Relaxed crystal structures

LiAlO2 (Ia-3d), relaxed in r2SCAN:
{"group": "Ia-3d", "cell": {"a": 10.55}, "sites": [["Li", "24c", 0.125, 0, 0.25], ["Al", "24d", 0.375, 0, 0.25], ["O", "48g", 0.125, 0.2666, -0.0166]]}

NaAlO2 (Ia-3d), relaxed in r2SCAN:
{"group": "Ia-3d", "cell": {"a": 11.103}, "sites": [["Na", "24c", 0.125, 0, 0.25], ["Al", "24d", 0.375, 0, 0.25], ["O", "48g", 0.125, 0.2808, -0.0308]]}

NaAlO2 (P21/c), relaxed in PBEsol:
{"group": "P2_1/n", "cell": {"a": 7.086, "b": 10.554, "c": 5.294, "beta": 90.09}, "sites": [["Na", "4e", 0.9772, 0.1498, 0.2933], ["Na", "4e", 0.7435, 0.4024, 0.2792], ["Al", "4e", 0.2139, 0.4053, 0.3036], ["Al", "4e", 0.476, 0.1666, 0.3035], ["O", "4e", 0.4317, 0.3301, 0.2286], ["O", "4e", 1.0265, 0.342, 0.1285], ["O", "4e", 0.6769, 0.1182, 0.1316], ["O", "4e", 0.2727, 0.072, 0.2418]]}

Na2Al4O7 (P-3), relaxed in PBEsol:
{"group": "P-3", "cell": {"a": 4.894, "c": 6.492}, "sites": [["Na", "2d", "1/3", "2/3", 0.4686], ["Al", "2d", "1/3", "2/3", 0.9957], ["Al", "2c", 0, 0, 0.2339], ["O", "6g", 0.3508, -0.002, 0.1651], ["O", "1b", 0, 0, 0.5]]}

Na2Al4O7 (P-3), relaxed in r2SCAN:
{"group": "P-3", "cell": {"a": 4.878, "c": 6.489}, "sites": [["Na", "2d", "1/3", "2/3", 0.4673], ["Al", "2d", "1/3", "2/3", 0.9956], ["Al", "2c", 0, 0, 0.2349], ["O", "6g", 0.3498, -0.002, 0.1646], ["O", "1b", 0, 0, 0.5]]}

Na2Al4O7 (P-1), relaxed in r2SCAN:
{"group": "P-1", "cell": {"a": 4.875, "b": 8.09, "c": 8.088, "alpha": 63.03, "beta": 72.59, "gamma": 72.57}, "sites": [["Na", "2i", 0.2256, 0.0993, 0.4456], ["Na", "2i", 0.2554, 0.401, 0.0857], ["Al", "2i", 0.0102, 0.6574, 0.3237], ["Al", "2i", 0.1172, 0.8893, 0.8741], ["Al", "2i", 0.3829, 0.6258, 0.6105], ["Al", "2i", 0.494, 0.1714, 0.8393], ["O", "2i", 0.2309, 0.4111, 0.4202], ["O", "2i", 0.2312, 0.4207, 0.7667], ["O", "2i", 0.2416, 0.1057, 0.752], ["O", "2i", 0.247, 0.7916, 0.7081], ["O", "2i", 0.2554, 0.7452, 0.3953], ["O", "2i", 0.2702, 0.7331, 0.0786], ["O", "2i", 0.2691, 0.0799, 0.0865]]}

Na2Al4O7 (P-1), relaxed in PBEsol:
{"group": "P-1", "cell": {"a": 4.892, "b": 8.101, "c": 8.099, "alpha": 63.15, "beta": 72.54, "gamma": 72.52}, "sites": [["Na", "2i", 0.2269, 0.0982, 0.4443], ["Na", "2i", 0.255, 0.402, 0.0858], ["Al", "2i", 0.0101, 0.6572, 0.3237], ["Al", "2i", 0.1166, 0.8895, 0.8748], ["Al", "2i", 0.3835, 0.625, 0.6103], ["Al", "2i", 0.4938, 0.1717, 0.8396], ["O", "2i", 0.23, 0.4104, 0.4202], ["O", "2i", 0.2301, 0.4205, 0.7679], ["O", "2i", 0.2418, 0.106, 0.752], ["O", "2i", 0.2471, 0.7922, 0.7074], ["O", "2i", 0.2554, 0.7453, 0.395], ["O", "2i", 0.2714, 0.7319, 0.0788], ["O", "2i", 0.27, 0.08, 0.0872]]}
